Relaxed structures: P63/mmc TaS2(0001) on P4/mmm TiAl(110)

5 cells of TaS2(0001) on 3 of TiAl(110), with [1-100] along [1-1-1]; the film is strained by +2.9% and −1.6% in the plane and −0.6% along its normal. The learned potential PET-MAD placed the film on the substrate, for up to three pairs of terminations. DFT then relaxed up to 6 Å on each side of the interface, with the rest of the substrate held and the rest of the film rigid, and the same atoms of each slab alone.

The interface (18 Al, 20 S, 10 Ta and 18 Ti atoms), relaxed in r2SCAN+rVV10:
66
Lattice="3.9686 4.0613 0 -7.9371 4.0613 0 0 0 34.56" pbc="T T F"
Al -0.003 2.028 6.768
Ti -5.957 4.061 6.767
Ti -1.988 4.061 6.767
Ti 1.981 4.061 6.767
Al -3.971 6.089 6.768
Al -0.003 6.089 6.768
Al -1.984 2.029 8.7
Ti -3.968 4.059 8.736
Ti 0.001 4.059 8.736
Al -5.953 6.09 8.7
Al -1.985 6.09 8.7
Ti -3.968 8.121 8.736
Al -0.001 2.03 10.701
Ti -5.953 4.061 10.705
Ti -1.985 4.061 10.705
Ti 1.984 4.061 10.705
Al -3.97 6.091 10.701
Al -0.001 6.091 10.701
Ti -3.974 4.065 12.644
Ti 0.007 4.071 12.633
Ti -3.964 8.116 12.642
Al -1.977 2.046 12.684
Al -5.944 6.088 12.691
Al -1.986 6.094 12.676
Al -3.956 2.033 14.628
Al 0.027 2.064 14.64
Ti -1.957 4.111 14.638
Ti 2.001 4.088 14.597
Ti -5.959 4.005 14.654
Al -3.987 6.09 14.671
Al -1.931 2.096 16.393
Al -5.97 6.056 16.457
Al -1.984 6.084 16.51
Ti -0.086 0.087 16.695
Ti -3.903 4 16.673
Ti 0.111 4.048 16.813
S -0.439 6.071 18.494
S -1.186 2.743 18.604
S 2.031 3.518 18.562
S -6.733 4.392 18.718
S -3.59 5.248 18.695
Ta 0.16 4.153 20.145
Ta -0.652 0.885 20.216
Ta -3.033 3.341 20.177
Ta -5.438 5.768 20.281
Ta -2.237 6.57 20.259
S -1.174 2.798 21.689
S 1.954 3.607 21.735
S -0.361 6 21.699
S -6.761 4.389 21.793
S -3.559 5.191 21.769
S -2.533 1.37 24.707
S 0.642 2.182 24.707
S -4.914 3.807 24.707
S -1.739 4.619 24.707
S -4.12 7.056 24.707
Ta -0.687 0.812 26.245
Ta -3.069 3.249 26.245
Ta 0.106 4.061 26.245
Ta -5.45 5.686 26.245
Ta -2.275 6.498 26.245
S -2.535 1.371 27.799
S 0.64 2.183 27.799
S -4.916 3.807 27.799
S -1.741 4.62 27.799
S -4.122 7.056 27.799

The strained slab of P63/mmc TaS2(0001) alone (20 S and 10 Ta atoms), relaxed in r2SCAN+rVV10:
30
Lattice="3.9686 4.0613 0 -7.9371 4.0613 0 0 0 22.4" pbc="T T F"
S -1.155 2.813 6.619
S 2.02 3.625 6.619
S -6.711 4.437 6.619
S -3.536 5.249 6.619
S -0.361 6.062 6.619
Ta -0.628 0.922 8.171
Ta -3.009 3.359 8.171
Ta 0.166 4.171 8.171
Ta -5.39 5.795 8.171
Ta -2.215 6.608 8.171
S -1.154 2.81 9.714
S 2.021 3.623 9.714
S -6.71 4.435 9.714
S -3.535 5.247 9.714
S -0.36 6.059 9.714
S -2.465 1.417 12.693
S 0.71 2.229 12.693
S -4.846 3.853 12.693
S -1.671 4.666 12.693
S -4.052 7.102 12.693
Ta -0.62 0.859 14.231
Ta -3.001 3.296 14.231
Ta 0.174 4.108 14.231
Ta -5.382 5.732 14.231
Ta -2.207 6.545 14.231
S -2.467 1.417 15.785
S 0.708 2.229 15.785
S -4.848 3.854 15.785
S -1.673 4.666 15.785
S -4.054 7.103 15.785
